Relaxed structures from a DFT study of As on In's site at the coherent twin boundary on (111) in InP (F-43m); a rotation twin

They can include metastable forms, forms that only their symmetry keeps from distorting, and reference structures, such as a clean host or a free molecule. Many lattices were held, and may come from another functional. Learned potentials proposed many of the starting structures, and made any amorphous part.

A periodic cell with the fault and a point defect at one site (1 As, 119 In and 120 P atoms), relaxed in r2SCAN:
240
Lattice="12.6145 -7.283 0 0 14.566 0 0 0 34.3467" pbc="T T T"
P 10.515 -3.644 2.568
P 4.207 -0.002 2.567
P 8.412 -0.002 2.566
P 2.103 3.642 2.567
P 6.306 3.639 2.568
P 10.512 3.638 2.566
P 0.001 7.283 2.566
P 4.207 7.283 2.566
P 8.409 7.281 2.566
P 2.104 10.926 2.568
P 6.31 10.922 2.566
P -0.001 14.563 2.567
In 8.413 -4.857 3.425
In 2.103 -1.21 3.425
In 6.311 -1.217 3.422
In 10.515 -1.216 3.425
In 0.005 2.424 3.425
In 4.202 2.424 3.425
In 8.409 2.426 3.425
In 2.104 6.071 3.422
In 6.307 6.066 3.425
In 10.51 6.066 3.422
In 0.002 9.711 3.425
In 4.206 9.711 3.425
P 8.416 -4.857 5.999
P 2.104 -1.186 6.006
P 6.309 -1.215 5.996
P 10.517 -1.218 5.999
P 0.026 2.412 6.006
P 4.182 2.413 6.007
P 8.407 2.425 5.999
P 2.104 6.069 5.996
P 6.306 6.065 5.999
P 10.513 6.068 5.996
P 0.003 9.714 5.999
P 4.206 9.715 5.999
In 10.52 -6.073 6.862
In 4.206 -2.421 6.863
In 8.413 -2.429 6.859
As 2.104 1.213 6.856
In 6.302 1.21 6.863
In 10.514 1.213 6.858
In 0.008 4.85 6.863
In 4.201 4.85 6.863
In 8.41 4.853 6.86
In 2.105 8.498 6.859
In 6.309 8.496 6.858
In 0.002 12.144 6.863
P 10.515 -6.069 9.442
P 4.206 -2.428 9.442
P 8.411 -2.428 9.441
P 2.105 1.213 9.435
P 6.308 1.214 9.443
P 10.514 1.213 9.441
P 0.002 4.853 9.442
P 4.207 4.854 9.443
P 8.412 4.855 9.441
P 2.104 8.495 9.441
P 6.309 8.496 9.441
P 0.003 12.138 9.442
In 8.411 -4.856 10.298
In 2.104 -1.213 10.296
In 6.308 -1.214 10.298
In 10.513 -1.215 10.298
In 0.004 2.425 10.296
In 4.205 2.426 10.297
In 8.412 2.427 10.298
In 2.104 6.068 10.298
In 6.31 6.069 10.298
In 10.514 6.069 10.298
In 0.002 9.709 10.298
In 4.206 9.709 10.298
P 8.412 -4.856 12.872
P 2.105 -1.215 12.871
P 6.309 -1.214 12.872
P 10.514 -1.215 12.872
P 0.002 2.427 12.871
P 4.208 2.427 12.872
P 8.412 2.427 12.872
P 2.105 6.068 12.872
P 6.31 6.069 12.872
P 10.515 6.068 12.872
P 0.003 9.709 12.872
P 4.207 9.709 12.872
In 6.309 -3.642 13.73
In 10.514 -3.642 13.731
In 0.004 0 13.729
In 4.206 0 13.729
In 8.412 -0.001 13.73
In 2.105 3.639 13.729
In 6.31 3.641 13.731
In 10.515 3.64 13.73
In 0.002 7.282 13.73
In 4.207 7.282 13.73
In 8.413 7.282 13.73
In 2.105 10.923 13.731
P 6.31 -3.642 16.305
P 10.514 -3.642 16.306
P 0.003 -0.001 16.304
P 4.207 -0.001 16.304
P 8.412 -0.001 16.305
P 2.105 3.64 16.305
P 6.31 3.641 16.306
P 10.515 3.641 16.305
P 0.003 7.282 16.305
P 4.207 7.282 16.305
P 8.413 7.282 16.305
P 2.105 10.923 16.306
In 10.515 -6.07 17.163
In 4.207 -2.428 17.163
In 8.412 -2.428 17.164
In 2.105 1.213 17.164
In 6.309 1.213 17.163
In 10.515 1.213 17.163
In 0.003 4.854 17.163
In 4.207 4.854 17.163
In 8.413 4.855 17.164
In 2.105 8.496 17.164
In 6.31 8.496 17.163
In 0.003 12.138 17.163
P 10.515 -6.07 19.739
P 4.207 -2.428 19.739
P 8.412 -2.428 19.739
P 2.105 1.213 19.739
P 6.31 1.213 19.739
P 10.514 1.213 19.739
P 0.003 4.854 19.739
P 4.207 4.855 19.739
P 8.412 4.855 19.739
P 2.105 8.496 19.739
P 6.31 8.496 19.739
P 0.002 12.138 19.739
In 8.412 -4.856 20.597
In 2.105 -1.215 20.597
In 6.309 -1.215 20.597
In 10.514 -1.215 20.597
In 0.002 2.427 20.597
In 4.207 2.427 20.597
In 8.412 2.427 20.597
In 2.105 6.068 20.597
In 6.309 6.068 20.597
In 10.515 6.068 20.597
In 0.002 9.71 20.597
In 4.207 9.71 20.597
P 8.412 -4.856 23.171
P 2.104 -1.215 23.171
P 6.309 -1.214 23.172
P 10.514 -1.215 23.171
P 0.002 2.427 23.172
P 4.207 2.427 23.171
P 8.412 2.427 23.171
P 2.104 6.068 23.172
P 6.309 6.068 23.171
P 10.514 6.068 23.172
P 0.002 9.71 23.171
P 4.207 9.71 23.171
In 6.309 -3.642 24.034
In 10.514 -3.643 24.034
In 0.002 -0.001 24.034
In 4.206 -0.001 24.034
In 8.412 -0.001 24.034
In 2.104 3.64 24.034
In 6.309 3.641 24.034
In 10.514 3.64 24.034
In 0.002 7.282 24.034
In 4.207 7.282 24.034
In 8.411 7.282 24.034
In 2.104 10.924 24.034
P 6.309 -3.643 26.615
P 10.514 -3.643 26.615
P 0.002 -0.001 26.616
P 4.207 -0.001 26.615
P 8.412 -0.001 26.615
P 2.105 3.64 26.616
P 6.309 3.64 26.616
P 10.514 3.64 26.615
P 0.002 7.282 26.615
P 4.207 7.282 26.615
P 8.412 7.282 26.615
P 2.105 10.923 26.615
In 8.412 -4.856 27.472
In 2.105 -1.215 27.472
In 6.309 -1.215 27.472
In 10.514 -1.215 27.472
In 0.002 2.427 27.472
In 4.207 2.427 27.473
In 8.412 2.426 27.472
In 2.105 6.068 27.472
In 6.309 6.068 27.472
In 10.514 6.068 27.472
In 0.002 9.71 27.472
In 4.207 9.71 27.472
P 8.412 -4.857 30.047
P 2.104 -1.215 30.047
P 6.309 -1.215 30.046
P 10.514 -1.215 30.047
P 0.002 2.426 30.047
P 4.206 2.426 30.047
P 8.411 2.426 30.047
P 2.104 6.068 30.046
P 6.309 6.068 30.047
P 10.514 6.068 30.046
P 0.002 9.709 30.047
P 4.206 9.71 30.047
In 10.514 -6.071 30.905
In 4.207 -2.429 30.905
In 8.411 -2.429 30.904
In 2.104 1.213 30.905
In 6.309 1.212 30.905
In 10.514 1.213 30.904
In 0.002 4.854 30.905
In 4.206 4.854 30.905
In 8.412 4.854 30.904
In 2.104 8.495 30.904
In 6.309 8.496 30.904
In 0.002 12.137 30.905
P 10.513 -6.071 33.48
P 4.206 -2.429 33.48
P 8.411 -2.429 33.479
P 2.104 1.212 33.481
P 6.309 1.212 33.48
P 10.513 1.212 33.479
P 0.002 4.854 33.48
P 4.206 4.854 33.48
P 8.411 4.854 33.479
P 2.104 8.495 33.479
P 6.309 8.495 33.479
P 0.001 12.136 33.48
In 6.309 -3.643 34.337
In 10.514 -3.643 34.338
In 0.001 -0.002 34.337
In 4.207 -0.002 34.338
In 8.411 -0.002 34.337
In 2.104 3.64 34.337
In 6.309 3.64 34.338
In 10.513 3.64 34.337
In 0.002 7.282 34.337
In 4.207 7.282 34.337
In 8.411 7.281 34.337
In 2.104 10.923 34.338

A periodic cell with the fault and a point defect at one site (1 As, 119 In and 120 P atoms), relaxed in r2SCAN:
240
Lattice="12.6145 -7.283 0 0 14.566 0 0 0 34.3467" pbc="T T T"
P 12.613 -7.281 2.568
P 6.305 -3.639 2.568
P 10.51 -3.641 2.568
P 4.202 0.003 2.568
P 8.407 0.002 2.569
P 2.101 3.642 2.568
P 6.303 3.642 2.568
P 10.509 3.642 2.569
P -0.001 7.284 2.568
P 4.203 7.283 2.569
P 8.406 7.284 2.569
P 2.1 10.926 2.568
In 8.407 -4.854 3.426
In 2.101 -1.211 3.427
In 6.304 -1.211 3.428
In 10.51 -1.213 3.425
In 0 2.429 3.427
In 4.203 2.429 3.431
In 8.406 2.429 3.428
In 12.612 2.429 3.427
In 2.101 6.069 3.428
In 6.305 6.068 3.428
In 10.51 6.07 3.425
In 4.203 9.712 3.425
P 8.408 -4.854 6.001
P 2.102 -1.211 6.003
P 6.304 -1.211 6.003
P 10.509 -1.212 5.999
P 0 2.43 6.003
P 4.203 2.429 6.006
P 8.406 2.43 6.004
P 12.613 2.429 6.001
P 2.101 6.069 6.003
P 6.306 6.069 6.003
P 10.512 6.071 5.999
P 4.203 9.711 5.999
In 10.512 -6.067 6.862
In 4.203 -2.428 6.861
In 8.407 -2.425 6.862
In 12.611 -2.425 6.861
In 2.1 1.215 6.87
In 6.306 1.215 6.871
In 10.509 1.216 6.862
In 4.203 4.858 6.87
In 8.41 4.858 6.861
In 2.101 8.498 6.862
In 6.306 8.497 6.863
In -0.001 12.14 6.862
P 10.512 -6.067 9.442
P 4.204 -2.426 9.443
P 8.409 -2.425 9.442
P 10.511 1.215 9.442
P 0 4.857 9.443
P 8.409 4.857 9.442
P 12.613 4.857 9.442
P 2.102 8.499 9.442
P 6.307 8.499 9.443
P 2.11 1.219 9.453
P 6.298 1.221 9.453
P 4.205 4.848 9.453
In 8.41 -4.853 10.297
In 2.102 -1.214 10.299
In 6.306 -1.213 10.299
In 10.511 -1.212 10.297
In -0.001 2.43 10.299
As 4.204 2.43 10.282
In 8.41 2.431 10.299
In 2.101 6.071 10.299
In 6.309 6.072 10.299
In 10.513 6.072 10.297
In -0.001 9.712 10.297
In 4.204 9.711 10.297
P 4.205 2.429 12.812
P 8.41 -4.853 12.873
P 12.613 -4.856 12.872
P 2.099 -1.212 12.872
P 6.311 -1.212 12.872
P 10.514 -1.213 12.872
P 8.412 2.426 12.872
P 2.105 6.074 12.872
P 6.306 6.074 12.872
P 10.51 6.07 12.872
P 0 9.712 12.872
P 4.205 9.714 12.872
In 6.308 -3.64 13.731
In 10.512 -3.64 13.731
In 4.205 0.003 13.711
In 8.413 0 13.732
In 2.104 3.642 13.711
In 6.306 3.642 13.711
In 10.513 3.643 13.731
In 0 7.285 13.731
In 4.205 7.288 13.732
In 8.41 7.286 13.731
In 12.612 7.283 13.732
In 2.102 10.926 13.731
P 6.307 -3.639 16.306
P 10.513 -3.641 16.306
P -0.001 0.002 16.306
P 4.205 0.007 16.291
P 8.41 0.001 16.307
P 2.107 3.641 16.291
P 6.302 3.64 16.291
P 10.511 3.642 16.306
P 0.001 7.284 16.305
P 4.204 7.285 16.306
P 8.408 7.284 16.306
P 2.102 10.927 16.306
In 10.51 -6.068 17.164
In 4.204 -2.421 17.158
In 8.41 -2.427 17.165
In 2.103 1.216 17.158
In 6.305 1.216 17.158
In 10.513 1.214 17.164
In 0.004 4.854 17.158
In 4.204 4.855 17.158
In 8.405 4.854 17.158
In 12.613 4.857 17.164
In 2.102 8.499 17.165
In 6.306 8.5 17.164
P 10.51 -6.069 19.739
P 4.203 -2.424 19.735
P 8.408 -2.427 19.74
P 2.101 1.215 19.734
P 6.305 1.215 19.734
P 10.511 1.214 19.739
P 0 4.855 19.735
P 4.203 4.856 19.735
P 8.406 4.855 19.735
P 12.612 4.856 19.739
P 2.101 8.498 19.74
P 6.305 8.498 19.739
In 8.408 -4.855 20.598
In 2.101 -1.212 20.595
In 6.305 -1.212 20.595
In 10.512 -1.214 20.596
In -0.001 2.428 20.595
In 4.203 2.428 20.595
In 8.407 2.428 20.595
In 12.613 2.428 20.598
In 2.101 6.069 20.595
In 6.304 6.069 20.595
In 10.508 6.069 20.595
In 4.203 9.714 20.595
P 12.612 -4.855 23.17
P 2.1 -1.213 23.17
P 6.304 -1.213 23.17
P 10.51 -1.214 23.17
P 4.202 2.428 23.17
P 8.407 2.427 23.17
P 12.612 2.428 23.172
P 2.1 6.069 23.17
P 6.304 6.069 23.17
P 10.508 6.069 23.17
P 4.202 9.712 23.17
P 8.407 9.71 23.172
In 6.304 -3.641 24.034
In 10.51 -3.642 24.034
In 4.202 0 24.033
In 8.407 0 24.033
In 12.612 0 24.034
In 2.1 3.641 24.033
In 6.304 3.641 24.033
In 10.508 3.641 24.034
In 4.202 7.284 24.033
In 8.406 7.282 24.034
In 12.611 7.283 24.033
In 2.099 10.925 24.034
P 10.509 -3.642 26.615
P 4.202 0 26.615
P 8.407 0 26.615
P 12.612 0 26.616
P 2.099 3.641 26.615
P 6.304 3.641 26.615
P 10.509 3.641 26.615
P 4.202 7.283 26.615
P 8.406 7.283 26.615
P 12.611 7.283 26.615
P 2.099 10.924 26.615
P 6.304 10.924 26.616
In 12.612 -4.856 27.472
In 6.304 -1.214 27.472
In 10.509 -1.214 27.473
In 4.202 2.427 27.472
In 8.407 2.427 27.473
In 12.612 2.428 27.473
In 2.1 6.069 27.472
In 6.304 6.069 27.473
In 10.509 6.069 27.473
In 4.202 9.711 27.473
In 8.407 9.71 27.473
In 2.099 13.352 27.472
P 12.612 -4.855 30.047
P 6.305 -1.214 30.047
P 10.51 -1.214 30.047
P 4.202 2.428 30.047
P 8.407 2.428 30.047
P 12.612 2.428 30.048
P 2.1 6.069 30.047
P 6.305 6.069 30.047
P 10.509 6.069 30.047
P 4.202 9.711 30.047
P 8.407 9.711 30.048
P 2.1 13.352 30.047
In 4.202 -2.427 30.906
In 8.407 -2.428 30.906
In 12.612 -2.428 30.906
In 2.1 1.214 30.905
In 6.305 1.214 30.905
In 10.51 1.214 30.906
In 4.202 4.855 30.905
In 8.407 4.855 30.906
In 12.612 4.855 30.906
In 2.1 8.497 30.906
In 6.305 8.497 30.906
In 10.51 8.497 30.906
P 4.202 -2.427 33.481
P 8.408 -2.427 33.481
P 12.612 -2.427 33.481
P 2.1 1.214 33.481
P 6.305 1.214 33.481
P 10.51 1.214 33.481
P 4.202 4.856 33.481
P 8.407 4.856 33.481
P 12.612 4.856 33.481
P 2.1 8.498 33.481
P 6.305 8.498 33.482
P 10.509 8.497 33.481
In 12.612 -7.282 34.34
In 6.305 -3.64 34.34
In 10.51 -3.641 34.339
In 4.202 0.001 34.34
In 8.407 0.001 34.34
In 12.613 0 34.34
In 2.101 3.642 34.339
In 6.304 3.642 34.34
In 10.509 3.642 34.34
In 4.203 7.283 34.34
In 8.407 7.283 34.34
In 2.1 10.926 34.34

A periodic cell with the fault and a point defect at one site (1 As, 119 In and 120 P atoms), relaxed in r2SCAN:
240
Lattice="12.6145 -7.283 0 0 14.566 0 0 0 34.3467" pbc="T T T"
P 6.302 -3.64 2.566
P 10.511 -3.644 2.566
P 4.201 0.023 2.573
P 8.406 -0.001 2.564
P 12.613 -0.004 2.565
P 2.119 3.628 2.573
P 6.281 3.627 2.574
P 10.504 3.639 2.566
P 4.201 7.282 2.564
P 8.403 7.278 2.566
P 12.61 7.281 2.564
P 2.099 10.926 2.566
In 2.099 -1.21 3.425
In 6.303 -1.21 3.425
In 10.51 -1.216 3.422
In 0.001 2.424 3.424
As 4.201 2.426 3.425
In 8.4 2.424 3.425
In 12.61 2.426 3.421
In 2.103 6.064 3.425
In 6.299 6.063 3.425
In 10.507 6.067 3.422
In 4.201 9.711 3.422
In 8.405 9.709 3.421
P 2.103 -1.215 5.998
P 6.303 -1.215 5.998
P 10.509 -1.214 5.997
P -0.001 2.429 5.998
P 4.203 2.427 5.975
P 8.407 2.429 5.998
P 12.612 2.427 5.997
P 2.099 6.067 5.998
P 6.307 6.067 5.998
P 10.512 6.069 5.997
P 4.203 9.708 5.997
P 8.408 9.71 5.997
In 10.511 -6.069 6.86
In 8.408 -2.429 6.86
In 12.611 -2.427 6.862
In 2.102 1.214 6.855
In 6.305 1.213 6.855
In 10.51 1.214 6.86
In 4.203 4.854 6.855
In 8.411 4.856 6.862
In 2.1 8.496 6.86
In 6.306 8.496 6.86
In -0.001 12.138 6.86
In 4.203 12.135 6.862
P 10.512 -6.069 9.441
P 4.204 -2.428 9.443
P 8.409 -2.428 9.441
P 2.102 1.214 9.439
P 6.307 1.214 9.439
P 10.511 1.214 9.441
P -0.001 4.855 9.443
P 4.205 4.855 9.439
P 8.41 4.855 9.443
P 2.102 8.496 9.441
P 6.307 8.496 9.441
P 0 12.138 9.441
In 8.409 -4.855 10.297
In 2.102 -1.213 10.298
In 6.307 -1.213 10.298
In 10.511 -1.214 10.298
In 0 2.427 10.298
In 4.204 2.427 10.293
In 8.409 2.427 10.299
In 2.103 6.069 10.298
In 6.306 6.069 10.298
In 10.512 6.069 10.298
In 0 9.711 10.297
In 4.204 9.71 10.298
P 8.41 -4.856 12.872
P 2.103 -1.214 12.873
P 6.308 -1.214 12.873
P 10.512 -1.214 12.872
P 0.001 2.428 12.873
P 4.205 2.427 12.869
P 8.41 2.428 12.873
P 2.103 6.069 12.873
P 6.308 6.069 12.873
P 10.513 6.069 12.872
P 0.001 9.711 12.872
P 4.205 9.71 12.872
In 6.308 -3.642 13.73
In 10.512 -3.642 13.73
In 0.001 0 13.73
In 4.205 0.001 13.73
In 8.41 0 13.73
In 2.104 3.641 13.73
In 6.307 3.641 13.73
In 10.513 3.641 13.73
In 0 7.283 13.73
In 4.205 7.282 13.73
In 8.41 7.283 13.73
In 2.103 10.924 13.73
P 6.309 -3.642 16.305
P 10.513 -3.642 16.305
P 0.001 -0.001 16.305
P 4.206 0 16.305
P 8.411 -0.001 16.306
P 2.104 3.641 16.305
P 6.308 3.641 16.305
P 10.513 3.641 16.305
P 0.001 7.282 16.305
P 4.206 7.282 16.306
P 8.411 7.282 16.305
P 2.104 10.924 16.305
In 10.513 -6.07 17.164
In 4.206 -2.428 17.163
In 8.41 -2.428 17.164
In 2.103 1.213 17.164
In 6.308 1.213 17.164
In 10.513 1.213 17.164
In 0.001 4.855 17.163
In 4.206 4.854 17.164
In 8.41 4.854 17.163
In 2.103 8.496 17.164
In 6.308 8.496 17.164
In 0.001 12.138 17.164
P 10.513 -6.07 19.739
P 4.205 -2.428 19.739
P 8.41 -2.428 19.739
P 2.103 1.213 19.739
P 6.308 1.213 19.739
P 10.512 1.213 19.739
P 0 4.854 19.739
P 4.205 4.854 19.739
P 8.41 4.854 19.739
P 2.103 8.496 19.739
P 6.308 8.496 19.739
P 0.001 12.138 19.739
In 8.41 -4.856 20.597
In 2.103 -1.215 20.597
In 6.307 -1.215 20.597
In 10.512 -1.215 20.597
In 0 2.427 20.597
In 4.205 2.427 20.597
In 8.41 2.427 20.597
In 2.103 6.068 20.597
In 6.308 6.068 20.597
In 10.512 6.068 20.597
In 0 9.71 20.597
In 4.205 9.71 20.597
P 6.306 -1.215 23.171
P 10.511 -1.215 23.171
P -0.001 2.427 23.171
P 4.204 2.427 23.172
P 8.409 2.427 23.171
P 2.102 6.068 23.171
P 6.307 6.068 23.171
P 10.511 6.068 23.171
P -0.001 9.71 23.172
P 4.204 9.71 23.171
P 8.409 9.709 23.171
P 2.102 13.351 23.171
In 10.511 -3.643 24.034
In 4.204 -0.001 24.034
In 8.408 -0.001 24.033
In 2.101 3.64 24.034
In 6.306 3.64 24.034
In 10.511 3.64 24.034
In -0.001 7.282 24.034
In 4.204 7.282 24.033
In 8.408 7.282 24.034
In 2.101 10.923 24.034
In 6.306 10.923 24.034
In -0.001 14.565 24.034
P 10.51 -3.643 26.615
P 4.202 -0.001 26.616
P 8.407 -0.001 26.615
P 12.612 -0.002 26.615
P 2.1 3.64 26.616
P 6.304 3.64 26.616
P 10.509 3.64 26.615
P 4.202 7.281 26.615
P 8.407 7.281 26.615
P 12.612 7.282 26.615
P 2.1 10.923 26.615
P 6.305 10.923 26.615
In 12.612 -4.857 27.472
In 6.305 -1.215 27.472
In 10.509 -1.215 27.471
In 4.202 2.426 27.472
In 8.407 2.426 27.472
In 12.612 2.426 27.472
In 2.1 6.068 27.472
In 6.305 6.068 27.472
In 10.51 6.068 27.472
In 4.202 9.709 27.471
In 8.407 9.709 27.472
In 2.1 13.351 27.472
P 12.611 -4.857 30.047
P 6.303 -1.215 30.047
P 10.508 -1.215 30.046
P 4.201 2.426 30.048
P 8.406 2.426 30.047
P 12.611 2.426 30.046
P 2.099 6.068 30.047
P 6.303 6.068 30.047
P 10.508 6.068 30.046
P 4.201 9.709 30.046
P 8.406 9.709 30.046
P 2.099 13.351 30.047
In 8.406 -2.429 30.904
In 12.61 -2.429 30.905
In 2.098 1.212 30.904
In 6.304 1.212 30.904
In 10.508 1.212 30.904
In 4.201 4.854 30.904
In 8.406 4.854 30.905
In 12.61 4.854 30.904
In 2.099 8.496 30.904
In 6.303 8.496 30.904
In 10.508 8.495 30.904
In 4.201 12.137 30.905
P 8.406 -2.431 33.479
P 12.612 -2.431 33.481
P 2.097 1.211 33.481
P 6.304 1.211 33.481
P 10.509 1.212 33.479
P 4.2 4.855 33.481
P 8.402 4.852 33.481
P 12.609 4.852 33.479
P 2.097 8.497 33.479
P 6.304 8.496 33.479
P 10.506 8.495 33.479
P 4.201 12.139 33.481
In 10.51 -3.644 34.338
In 4.201 0.003 34.339
In 8.408 -0.004 34.336
In 12.611 -0.003 34.337
In 2.102 3.637 34.339
In 6.298 3.637 34.34
In 10.506 3.64 34.338
In 4.2 7.284 34.336
In 8.405 7.279 34.338
In 12.608 7.28 34.336
In 2.099 10.925 34.338
In 6.303 10.924 34.338

A periodic cell with the fault and a point defect at one site (1 As, 119 In and 120 P atoms), relaxed in r2SCAN:
240
Lattice="12.6145 -7.283 0 0 14.566 0 0 0 34.3467" pbc="T T T"
P 10.513 -3.645 2.567
P 4.204 -0.003 2.567
P 8.409 -0.003 2.566
P 2.102 3.638 2.567
P 6.307 3.639 2.566
P 10.512 3.639 2.567
P 0 7.28 2.566
P 4.205 7.28 2.566
P 8.41 7.28 2.567
P 2.102 10.922 2.567
P 6.308 10.921 2.566
P 0 14.563 2.567
In 6.307 -1.217 3.424
In 10.512 -1.217 3.424
In 0 2.425 3.426
In 4.205 2.425 3.424
In 8.409 2.425 3.424
In 2.103 6.066 3.424
In 6.307 6.067 3.424
In 10.512 6.066 3.425
In 0 9.708 3.425
In 4.205 9.708 3.424
In 8.41 9.708 3.425
In 2.102 13.349 3.425
P 6.308 -1.218 5.998
P 10.512 -1.217 5.998
P 0.001 2.425 6
P 4.205 2.424 5.999
P 8.41 2.423 5.998
P 2.103 6.066 5.998
P 6.308 6.065 5.998
P 10.512 6.065 6
P 0.001 9.707 5.999
P 4.206 9.706 5.998
P 8.411 9.707 5.999
P 2.103 13.348 6
In 8.41 -2.431 6.861
In 2.103 1.21 6.862
In 6.308 1.21 6.861
In 10.512 1.21 6.861
In 0 4.854 6.862
In 4.206 4.852 6.861
In 8.409 4.851 6.861
In 2.104 8.493 6.861
In 6.308 8.493 6.861
In 10.513 8.493 6.862
In 0.001 12.135 6.861
In 4.206 12.134 6.862
P 8.41 -2.431 9.443
P 2.104 1.21 9.444
P 6.309 1.209 9.442
P 10.512 1.209 9.442
P 0 4.85 9.444
P 4.205 4.852 9.443
P 8.412 4.852 9.443
P 2.104 8.492 9.443
P 6.307 8.492 9.443
P 10.512 8.493 9.444
P 0.001 12.132 9.444
P 4.204 12.135 9.444
In 6.307 -1.218 10.3
In 10.513 -1.219 10.3
In 0.001 2.42 10.301
In 4.208 2.424 10.298
In 8.41 2.424 10.299
In 2.102 6.064 10.3
In 6.309 6.065 10.3
In 10.516 6.066 10.3
In 0 9.704 10.297
In 4.205 9.707 10.299
In 8.408 9.707 10.298
In 2.099 13.349 10.3
P 6.303 -1.217 12.874
P 10.513 -1.22 12.874
P 0.001 2.403 12.88
P 4.205 2.424 12.872
P 8.412 2.426 12.873
P 2.102 6.063 12.874
P 6.312 6.066 12.874
P 10.533 6.074 12.88
P 0.001 9.707 12.872
P 4.203 9.709 12.874
P 8.411 9.707 12.872
P 2.082 13.36 12.88
In 10.514 -3.649 13.732
In 4.199 -0.001 13.733
In 8.409 -0.004 13.729
In 2.102 3.634 13.732
In 6.309 3.639 13.73
In 10.516 3.638 13.732
In 0 7.278 13.73
In 4.206 7.28 13.729
In 8.417 7.281 13.732
In 2.099 10.924 13.732
In 6.307 10.921 13.73
As -0.001 14.563 13.729
P 10.515 -3.643 16.306
P 4.204 -0.005 16.307
P 8.41 -0.002 16.305
P 2.1 3.64 16.306
P 6.305 3.638 16.305
P 10.51 3.641 16.306
P 0 7.283 16.305
P 4.205 7.281 16.305
P 8.411 7.278 16.306
P 2.104 10.924 16.306
P 6.309 10.92 16.305
P 0 14.563 16.281
In 8.41 -2.43 17.164
In 2.1 1.211 17.159
In 6.307 1.21 17.164
In 10.511 1.212 17.165
In 0 4.856 17.166
In 4.204 4.853 17.164
In 8.406 4.852 17.166
In 2.103 8.495 17.164
In 6.308 8.493 17.164
In 10.514 8.494 17.159
In 0 12.137 17.158
In 4.208 12.134 17.166
P 10.513 -6.071 19.736
P 8.41 -2.429 19.739
P 2.101 1.213 19.736
P 6.306 1.212 19.739
P 10.512 1.214 19.74
P 0 4.855 19.741
P 4.204 4.854 19.739
P 8.409 4.854 19.74
P 2.102 8.497 19.74
P 6.308 8.495 19.739
P 0 12.139 19.736
P 4.205 12.137 19.741
In 8.411 -4.857 20.598
In 2.101 -1.214 20.596
In 6.308 -1.215 20.597
In 10.511 -1.214 20.598
In -0.001 2.426 20.596
In 4.203 2.426 20.598
In 8.408 2.426 20.598
In 2.102 6.069 20.598
In 6.306 6.068 20.597
In 10.512 6.068 20.596
In -0.001 9.712 20.598
In 4.205 9.708 20.597
P 8.409 -4.856 23.172
P 2.102 -1.214 23.171
P 6.307 -1.215 23.172
P 10.511 -1.214 23.172
P -0.001 2.428 23.171
P 4.204 2.427 23.172
P 8.409 2.427 23.172
P 2.102 6.069 23.172
P 6.307 6.068 23.172
P 10.512 6.069 23.171
P -0.001 9.711 23.173
P 4.204 9.71 23.172
In 6.307 -3.642 24.035
In 10.511 -3.642 24.034
In -0.001 0 24.034
In 4.204 -0.001 24.034
In 8.408 -0.001 24.034
In 2.102 3.641 24.034
In 6.306 3.641 24.035
In 10.511 3.641 24.034
In -0.001 7.282 24.035
In 4.204 7.282 24.034
In 8.409 7.282 24.034
In 2.102 10.924 24.034
P 6.307 -3.642 26.616
P 10.512 -3.642 26.615
P -0.001 -0.001 26.615
P 4.204 -0.001 26.615
P 8.409 -0.001 26.616
P 2.101 3.641 26.615
P 6.306 3.641 26.616
P 10.511 3.641 26.616
P -0.001 7.282 26.616
P 4.204 7.282 26.616
P 8.409 7.282 26.615
P 2.102 10.924 26.616
In 8.41 -4.856 27.472
In 2.102 -1.214 27.472
In 6.306 -1.214 27.473
In 10.511 -1.215 27.473
In 0 2.427 27.472
In 4.204 2.427 27.472
In 8.409 2.427 27.472
In 2.102 6.069 27.473
In 6.307 6.069 27.472
In 10.512 6.069 27.472
In -0.001 9.71 27.472
In 4.204 9.71 27.473
P 8.409 -4.856 30.046
P 6.307 -1.215 30.047
P 10.511 -1.215 30.047
P -0.001 2.427 30.047
P 4.204 2.427 30.046
P 8.409 2.427 30.047
P 2.102 6.068 30.047
P 6.306 6.068 30.047
P 10.511 6.068 30.047
P -0.001 9.71 30.047
P 4.204 9.71 30.047
P 2.102 13.351 30.047
In 10.511 -6.07 30.905
In 4.204 -2.428 30.905
In 8.409 -2.429 30.905
In 2.102 1.213 30.905
In 6.306 1.213 30.905
In 10.511 1.213 30.905
In -0.001 4.854 30.905
In 4.204 4.854 30.905
In 8.409 4.855 30.905
In 2.102 8.496 30.905
In 6.307 8.496 30.905
In -0.001 12.137 30.905
P 8.41 -2.43 33.48
P 2.102 1.212 33.48
P 6.306 1.212 33.48
P 10.512 1.212 33.48
P 0 4.853 33.48
P 4.204 4.853 33.48
P 8.409 4.853 33.48
P 2.102 8.495 33.48
P 6.307 8.495 33.48
P 10.512 8.495 33.48
P -0.001 12.136 33.48
P 4.204 12.136 33.48
In 10.512 -3.644 34.338
In 4.204 -0.002 34.338
In 8.409 -0.002 34.337
In 2.102 3.639 34.338
In 6.307 3.64 34.338
In 10.512 3.64 34.338
In 0 7.281 34.338
In 4.205 7.281 34.337
In 8.409 7.281 34.338
In 2.102 10.923 34.338
In 6.307 10.923 34.338
In 0 14.564 34.338
